Relaxed structures: Pm-3n Nb3Sn(100) on I4/mmm Ba2ZrS4(001)

4 cells of Nb3Sn(100) on 5 of Ba2ZrS4(001), with [001] along [2-10]; the film is strained by +4.8% and +4.8% in the plane and −3.3% along its normal. The learned potential PET-MAD placed the film on the substrate, for up to three pairs of terminations. DFT then relaxed up to 6 Å on each side of the interface, with the rest of the substrate held and the rest of the film rigid, and the same atoms of each slab alone.

The interface (30 Ba, 60 Nb, 60 S, 20 Sn and 15 Zr atoms), relaxed in r2SCAN+rVV10:
185
Lattice="4.9585 9.917 0 -9.917 4.9585 0 0 0 48" pbc="T T F"
S -4.964 4.953 6.65
S -0.006 4.953 6.65
S -4.964 9.911 6.65
S -0.006 9.911 6.65
S 4.952 9.911 6.65
Ba -2.472 2.478 7.085
Ba -7.431 7.436 7.085
Ba -2.472 7.436 7.085
Ba 2.486 7.436 7.085
Ba -2.472 12.395 7.085
S -4.952 2.477 9.224
S 0.006 2.477 9.224
Zr -9.914 4.956 9.188
S -7.437 4.956 9.223
Zr -4.955 4.956 9.188
S -2.478 4.956 9.223
Zr 0.003 4.956 9.188
S -4.952 7.435 9.224
S 0.006 7.435 9.224
S -7.437 9.915 9.223
Zr -4.955 9.915 9.188
S -2.478 9.915 9.223
Zr 0.003 9.915 9.188
S 2.48 9.915 9.223
S -4.952 12.393 9.224
Ba -2.479 2.479 11.459
Ba -7.438 7.438 11.459
Ba -2.479 7.438 11.459
Ba 2.479 7.438 11.459
Ba -2.479 12.396 11.459
S 0 0 11.802
S -4.958 4.958 11.802
S 0 4.958 11.802
S -4.958 9.917 11.802
S 0 9.917 11.802
S -2.479 2.479 14.526
S -7.438 7.438 14.526
S -2.479 7.438 14.526
S 2.479 7.438 14.526
S -2.479 12.396 14.526
Ba 0 0 14.869
Ba -4.958 4.958 14.869
Ba 0 4.958 14.869
Ba -4.958 9.917 14.869
Ba 0 9.917 14.869
S -4.958 2.479 17.105
Zr -2.479 2.479 17.105
S 0 2.479 17.105
S -7.438 4.958 17.105
S -2.479 4.958 17.105
S 2.479 4.958 17.105
Zr -7.438 7.438 17.105
S -4.959 7.438 17.105
Zr -2.479 7.438 17.105
S 0 7.438 17.105
Zr 2.479 7.438 17.105
S -2.479 9.917 17.105
S 2.479 9.917 17.105
S -4.958 12.396 17.105
Zr -2.479 12.396 17.105
Ba 0 0 19.341
Ba -4.958 4.958 19.341
Ba 0 4.958 19.341
Ba -4.958 9.917 19.341
Ba 0 9.917 19.341
S -2.479 2.479 19.684
S -7.438 7.438 19.684
S -2.479 7.438 19.684
S 2.479 7.438 19.684
S -2.479 12.396 19.684
S 0 0 22.407
S -4.958 4.958 22.407
S 0 4.958 22.407
S -4.958 9.917 22.407
S 0 9.917 22.407
Ba -2.479 2.479 22.75
Ba -7.438 7.438 22.75
Ba -2.479 7.438 22.75
Ba 2.479 7.438 22.75
Ba -2.479 12.396 22.75
Zr -9.886 4.969 24.77
Zr -4.993 4.978 24.815
Zr -0.01 4.972 24.9
S 2.484 4.992 24.915
S -0.022 7.406 24.925
Zr -4.914 9.918 24.943
S 2.553 9.905 24.917
S -4.982 2.496 25.042
S -4.933 7.419 25.021
S -2.437 9.876 24.963
Zr 0.029 9.866 24.969
S -2.525 4.931 25.182
S -7.45 4.994 25.162
S -4.845 12.442 25.196
S 0.003 2.465 25.273
Ba 2.487 7.447 26.917
Ba -2.606 2.352 27.013
Ba -7.372 7.768 27.101
Ba -2.289 12.139 27.124
Ba -2.409 7.406 27.192
S -4.795 9.729 27.574
S 0.302 9.729 27.564
S 0.091 5.424 27.867
S -5.743 5.215 28.119
S 3.574 9.956 28.878
Nb -4.617 9.348 29.978
Nb 1.399 9.46 29.995
Sn -3.581 4.324 30.06
Nb -0.637 4.412 30.06
Sn 3.405 6.838 30.127
Sn -8.697 6.886 30.113
Nb 0.415 6.909 30.078
Sn -1.61 9.443 30.117
Nb -6.898 4.353 30.154
Nb -5.584 6.742 30.182
Nb -1.859 1.997 30.329
Nb -3.517 11.818 30.337
Nb -5.029 14.251 31.013
Nb -2.581 6.875 31.228
Nb -0.155 11.817 31.218
Nb -7.526 9.32 31.283
Nb -5.114 5.051 32.473
Nb -0.14 2.504 32.587
Sn -0.141 5.618 32.619
Nb 2.249 7.516 32.641
Sn -5.07 8.146 32.631
Nb -0.152 8.716 32.561
Sn 2.299 10.529 32.636
Nb -5.07 11.245 32.582
Nb -2.55 3.702 32.669
Nb -7.499 6.237 32.656
Nb -2.676 10.022 32.696
Sn -2.599 13.096 32.684
Nb -5.106 14.323 33.824
Nb -2.613 6.876 33.867
Nb -7.571 9.352 33.864
Nb -0.137 11.828 33.853
Nb -1.986 1.965 35.161
Nb -6.944 4.444 35.161
Sn -3.869 4.403 35.161
Nb -0.79 4.363 35.161
Nb -5.749 6.842 35.161
Sn -8.827 6.882 35.161
Nb 0.494 6.923 35.161
Nb 1.689 9.321 35.161
Nb -4.465 9.402 35.161
Sn -1.389 9.361 35.161
Sn -6.348 11.841 35.161
Nb -3.269 11.8 35.161
Nb -2.629 6.883 36.44
Nb -7.588 9.362 36.44
Nb -0.15 11.841 36.44
Nb -5.109 14.32 36.44
Sn -0.146 5.637 37.639
Sn -5.105 8.116 37.639
Sn 2.333 10.596 37.639
Sn -2.626 13.075 37.639
Nb -0.187 2.556 37.8
Nb -2.58 3.752 37.786
Nb -5.145 5.036 37.8
Nb -7.539 6.231 37.786
Nb 2.293 7.515 37.8
Nb -0.101 8.71 37.786
Nb -2.666 9.994 37.8
Nb -5.06 11.189 37.786
Nb -2.635 6.881 39.043
Nb -7.593 9.36 39.043
Nb -0.155 11.839 39.043
Nb -5.114 14.318 39.043
Nb -1.982 1.867 40.148
Nb -6.941 4.347 40.148
Nb -0.711 4.41 40.143
Nb 0.497 6.826 40.148
Nb -5.67 6.889 40.143
Nb -4.462 9.305 40.148
Nb 1.768 9.368 40.143
Nb -3.191 11.848 40.143
Sn -3.826 4.377 40.532
Sn -8.785 6.856 40.532
Sn -1.347 9.335 40.532
Sn -6.306 11.814 40.532
Nb 2.006 4.56 41.376
Nb -2.952 7.039 41.376
Nb 4.486 9.518 41.376
Nb -0.473 11.998 41.376

The strained slab of Pm-3n Nb3Sn(100) alone (60 Nb and 20 Sn atoms), relaxed in r2SCAN+rVV10:
80
Lattice="4.9585 9.917 0 -9.917 4.9585 0 0 0 25.6" pbc="T T F"
Sn -3.633 4.306 7.057
Sn -8.592 6.808 7.052
Sn -1.153 9.264 7.057
Sn -6.112 11.766 7.052
Nb -1.711 1.969 7.436
Nb -0.599 4.184 7.437
Nb -6.68 4.468 7.435
Nb -5.555 6.646 7.436
Nb 0.771 6.928 7.437
Nb 1.881 9.144 7.437
Nb -4.198 9.427 7.436
Nb -3.075 11.607 7.436
Nb -2.499 6.836 8.424
Nb -7.457 9.339 8.425
Nb -0.018 11.794 8.425
Nb -4.976 14.297 8.425
Nb -0.053 2.523 9.67
Nb -5.006 4.998 9.672
Nb 2.426 7.481 9.67
Nb -2.526 9.956 9.671
Nb -2.468 3.737 9.797
Sn -0.052 5.625 9.834
Nb -7.431 6.21 9.792
Sn -5.01 8.101 9.83
Nb 0.013 8.696 9.797
Sn 2.429 10.583 9.834
Nb -4.951 11.17 9.793
Sn -2.529 13.058 9.83
Nb -2.532 6.861 11.025
Nb -7.488 9.344 11.026
Nb -0.051 11.819 11.026
Nb -5.008 14.302 11.027
Nb -1.939 1.971 12.325
Sn -3.822 4.409 12.325
Nb -0.744 4.369 12.325
Nb -6.898 4.45 12.325
Nb -5.702 6.848 12.325
Sn -8.78 6.888 12.325
Nb 0.54 6.93 12.325
Nb 1.736 9.328 12.325
Nb -4.418 9.409 12.325
Sn -1.343 9.368 12.325
Sn -6.301 11.847 12.325
Nb -3.223 11.807 12.325
Nb -2.583 6.889 13.604
Nb -7.541 9.368 13.604
Nb -0.104 11.848 13.604
Nb -5.062 14.327 13.604
Sn -0.1 5.644 14.803
Sn -5.059 8.123 14.803
Sn 2.379 10.602 14.803
Sn -2.579 13.081 14.803
Nb -0.14 2.563 14.964
Nb -2.534 3.758 14.95
Nb -5.099 5.042 14.964
Nb -7.492 6.237 14.95
Nb 2.339 7.521 14.964
Nb -0.055 8.717 14.95
Nb -2.619 10.001 14.964
Nb -5.013 11.196 14.95
Nb -2.588 6.887 16.207
Nb -7.547 9.366 16.207
Nb -0.109 11.846 16.207
Nb -5.067 14.325 16.207
Nb -1.936 1.874 17.312
Nb -6.894 4.353 17.312
Nb -0.665 4.416 17.307
Nb 0.543 6.832 17.312
Nb -5.623 6.896 17.307
Nb -4.415 9.312 17.312
Nb 1.814 9.375 17.307
Nb -3.144 11.854 17.307
Sn -3.78 4.383 17.696
Sn -8.738 6.862 17.696
Sn -1.301 9.342 17.696
Sn -6.259 11.821 17.696
Nb 2.053 4.566 18.54
Nb -2.905 7.046 18.54
Nb 4.532 9.525 18.54
Nb -0.426 12.004 18.54

The interface (30 Ba, 60 Nb, 60 S, 20 Sn and 15 Zr atoms), relaxed in r2SCAN+rVV10:
185
Lattice="4.9585 9.917 0 -9.917 4.9585 0 0 0 48" pbc="T T F"
S -4.964 4.953 6.717
S -0.006 4.953 6.717
S -4.964 9.911 6.717
S -0.006 9.911 6.717
S 4.952 9.911 6.717
Ba -2.472 2.478 7.152
Ba -7.431 7.436 7.152
Ba -2.472 7.436 7.152
Ba 2.486 7.436 7.152
Ba -2.472 12.395 7.152
S -4.952 2.477 9.291
S 0.006 2.477 9.291
Zr -9.914 4.956 9.255
S -7.437 4.956 9.29
Zr -4.955 4.956 9.255
S -2.478 4.956 9.29
Zr 0.003 4.956 9.255
S -4.952 7.435 9.291
S 0.006 7.435 9.291
S -7.437 9.915 9.29
Zr -4.955 9.915 9.255
S -2.478 9.915 9.29
Zr 0.003 9.915 9.255
S 2.48 9.915 9.29
S -4.952 12.393 9.291
Ba -2.479 2.479 11.526
Ba -7.438 7.438 11.526
Ba -2.479 7.438 11.526
Ba 2.479 7.438 11.526
Ba -2.479 12.396 11.526
S 0 0 11.869
S -4.958 4.958 11.869
S 0 4.958 11.869
S -4.958 9.917 11.869
S 0 9.917 11.869
S -2.479 2.479 14.593
S -7.438 7.438 14.593
S -2.479 7.438 14.593
S 2.479 7.438 14.593
S -2.479 12.396 14.593
Ba 0 0 14.936
Ba -4.958 4.958 14.936
Ba 0 4.958 14.936
Ba -4.958 9.917 14.936
Ba 0 9.917 14.936
S -4.958 2.479 17.172
Zr -2.479 2.479 17.172
S 0 2.479 17.172
S -7.438 4.958 17.172
S -2.479 4.958 17.172
S 2.479 4.958 17.172
Zr -7.438 7.438 17.172
S -4.959 7.438 17.172
Zr -2.479 7.438 17.172
S 0 7.438 17.172
Zr 2.479 7.438 17.172
S -2.479 9.917 17.172
S 2.479 9.917 17.172
S -4.958 12.396 17.172
Zr -2.479 12.396 17.172
Ba 0 0 19.408
Ba -4.958 4.958 19.408
Ba 0 4.958 19.408
Ba -4.958 9.917 19.408
Ba 0 9.917 19.408
S -2.479 2.479 19.751
S -7.438 7.438 19.751
S -2.479 7.438 19.751
S 2.479 7.438 19.751
S -2.479 12.396 19.751
S 0 0 22.474
S -4.958 4.958 22.474
S 0 4.958 22.474
S -4.958 9.917 22.474
S 0 9.917 22.474
Ba -2.479 2.479 22.817
Ba -7.438 7.438 22.817
Ba -2.479 7.438 22.817
Ba 2.479 7.438 22.817
Ba -2.479 12.396 22.817
Zr -4.978 9.997 24.848
Zr -0.017 4.913 24.882
Zr -0.02 9.933 24.94
Zr -4.949 14.852 24.885
S -4.926 2.49 24.977
S -2.42 4.918 25.047
Zr -4.902 4.973 25.043
S -0.069 7.392 25.026
S -4.905 7.536 25.121
S 2.508 9.885 25.149
S -7.439 4.95 25.166
S 2.466 4.963 25.249
S -2.54 10.034 25.16
S 0.035 2.424 25.511
S -5.003 12.427 25.5
Ba -7.133 7.389 27.208
Ba -2.459 7.55 27.194
Ba -2.641 2.387 27.29
Ba 2.003 7.415 27.308
Ba -2.157 12.519 27.348
S -0.054 9.936 27.479
S -4.639 4.944 27.592
S -0.635 5.419 28.526
S -6.594 9.887 28.901
S -4.568 14.004 28.89
Nb -2.991 5.054 29.628
Nb -8.551 6.202 29.808
Nb -0.299 9.889 29.833
Nb -5.485 11.891 29.766
Sn -5.719 5.682 30.842
Sn -3.058 10.523 30.813
Sn -0.771 3.087 30.901
Nb 1.762 4.951 30.924
Nb -0.702 6.282 30.917
Sn 1.808 8.054 30.901
Nb -5.59 8.812 30.973
Nb -3.193 7.415 31.084
Nb 4.232 9.923 31.05
Nb 1.747 11.163 31.124
Nb -0.655 12.418 31.104
Nb -3.14 13.639 31.078
Nb -3.149 4.482 32.112
Nb -8.189 6.809 32.178
Nb -5.633 11.723 32.191
Nb -0.646 9.352 32.297
Nb -1.27 1.838 33.531
Nb -6.317 4.375 33.492
Nb -0.075 4.418 33.47
Nb 1.198 6.789 33.507
Nb -4.947 6.854 33.496
Sn -1.866 6.868 33.549
Sn -6.905 9.272 33.517
Nb -3.824 9.303 33.477
Nb 2.395 9.376 33.499
Nb -2.5 11.847 33.486
Sn 0.58 11.876 33.603
Sn -4.435 14.24 33.572
Nb -3.133 4.421 34.823
Nb -8.147 6.799 34.836
Nb -0.656 9.35 34.834
Nb -5.664 11.762 34.85
Sn -0.674 3.139 36.074
Nb 1.764 5.018 36.074
Sn -5.632 5.618 36.074
Nb -0.633 6.216 36.073
Nb -3.194 7.497 36.074
Sn 1.805 8.098 36.074
Nb -5.591 8.695 36.073
Nb 4.244 9.976 36.074
Sn -3.153 10.577 36.074
Nb 1.846 11.175 36.073
Nb -0.715 12.456 36.074
Nb -3.112 13.654 36.073
Nb -3.157 4.373 37.372
Nb -8.116 6.853 37.372
Nb -0.678 9.332 37.372
Nb -5.636 11.811 37.372
Sn -1.918 6.852 38.521
Sn -6.876 9.331 38.521
Sn 0.562 11.81 38.521
Sn -4.397 14.289 38.521
Nb -1.314 1.858 38.685
Nb -6.273 4.337 38.685
Nb -0.044 4.41 38.706
Nb 1.165 6.816 38.685
Nb -5.003 6.889 38.706
Nb -3.794 9.295 38.685
Nb 2.435 9.368 38.706
Nb -2.524 11.847 38.706
Nb -3.166 4.363 40.034
Nb -8.124 6.842 40.034
Nb -0.686 9.322 40.034
Nb -5.645 11.801 40.034
Nb 1.828 4.947 40.975
Nb -0.745 6.204 40.975
Nb -3.13 7.426 40.975
Nb -5.703 8.683 40.975
Nb 4.308 9.905 40.975
Nb 1.734 11.162 40.975
Nb -0.651 12.384 40.975
Nb -3.224 13.642 40.975
Sn -0.694 3.106 41.336
Sn -5.652 5.585 41.336
Sn 1.786 8.065 41.336
Sn -3.173 10.544 41.336

The strained slab of Pm-3n Nb3Sn(100) alone (60 Nb and 20 Sn atoms), relaxed in r2SCAN+rVV10:
80
Lattice="4.9585 9.917 0 -9.917 4.9585 0 0 0 25.6" pbc="T T F"
Nb -3.631 3.346 6.943
Nb -7.543 7.916 6.944
Nb -0.105 10.397 6.942
Nb -6.109 10.785 6.945
Sn -0.628 3.151 7.934
Sn -5.588 5.631 7.934
Sn 1.853 8.111 7.934
Sn -3.108 10.591 7.934
Nb -0.719 6.298 8.29
Nb -3.015 7.448 8.29
Nb 4.421 9.928 8.291
Nb -3.197 13.735 8.292
Nb 1.792 5.039 8.451
Nb -5.53 8.7 8.451
Nb 1.906 11.18 8.451
Nb -0.685 12.476 8.451
Nb -3.087 4.434 9.295
Nb -8.087 6.829 9.297
Nb -0.651 9.305 9.295
Nb -5.568 11.868 9.298
Nb -1.228 1.877 10.678
Nb -6.247 4.386 10.679
Nb -0.031 4.416 10.684
Nb -4.935 6.868 10.684
Nb 1.191 6.865 10.679
Nb -3.708 9.314 10.678
Nb 2.502 9.346 10.685
Nb -2.511 11.853 10.685
Sn -1.872 6.864 10.809
Sn -4.351 14.302 10.809
Sn -6.831 9.343 10.864
Sn 0.607 11.822 10.865
Nb -3.11 4.388 12.011
Nb -8.074 6.857 12.014
Nb -0.636 9.336 12.014
Nb -5.59 11.825 12.012
Sn -0.63 3.149 13.296
Nb 1.808 5.028 13.296
Sn -5.589 5.628 13.296
Nb -0.589 6.226 13.295
Nb -3.15 7.507 13.296
Sn 1.849 8.107 13.296
Nb -5.548 8.705 13.295
Nb 4.287 9.986 13.296
Sn -3.11 10.587 13.296
Nb 1.89 11.185 13.295
Nb -0.671 12.466 13.296
Nb -3.069 13.664 13.295
Nb -3.114 4.383 14.594
Nb -8.072 6.862 14.594
Nb -0.634 9.342 14.594
Nb -5.593 11.821 14.594
Sn -1.874 6.862 15.743
Sn -6.833 9.341 15.743
Sn 0.605 11.82 15.743
Sn -4.354 14.299 15.743
Nb -1.271 1.868 15.907
Nb -6.229 4.347 15.907
Nb -0.001 4.42 15.928
Nb 1.208 6.826 15.907
Nb -4.959 6.899 15.928
Nb -3.75 9.305 15.907
Nb 2.478 9.378 15.928
Nb -2.48 11.857 15.928
Nb -3.122 4.373 17.256
Nb -8.081 6.852 17.256
Nb -0.643 9.332 17.256
Nb -5.601 11.811 17.256
Nb 1.872 4.957 18.197
Nb -0.701 6.214 18.197
Nb -3.087 7.436 18.197
Nb -5.66 8.693 18.197
Nb 4.351 9.915 18.197
Nb 1.778 11.172 18.197
Nb -0.608 12.394 18.197
Nb -3.181 13.652 18.197
Sn -0.65 3.116 18.558
Sn -5.609 5.595 18.558
Sn 1.829 8.074 18.558
Sn -3.129 10.554 18.558
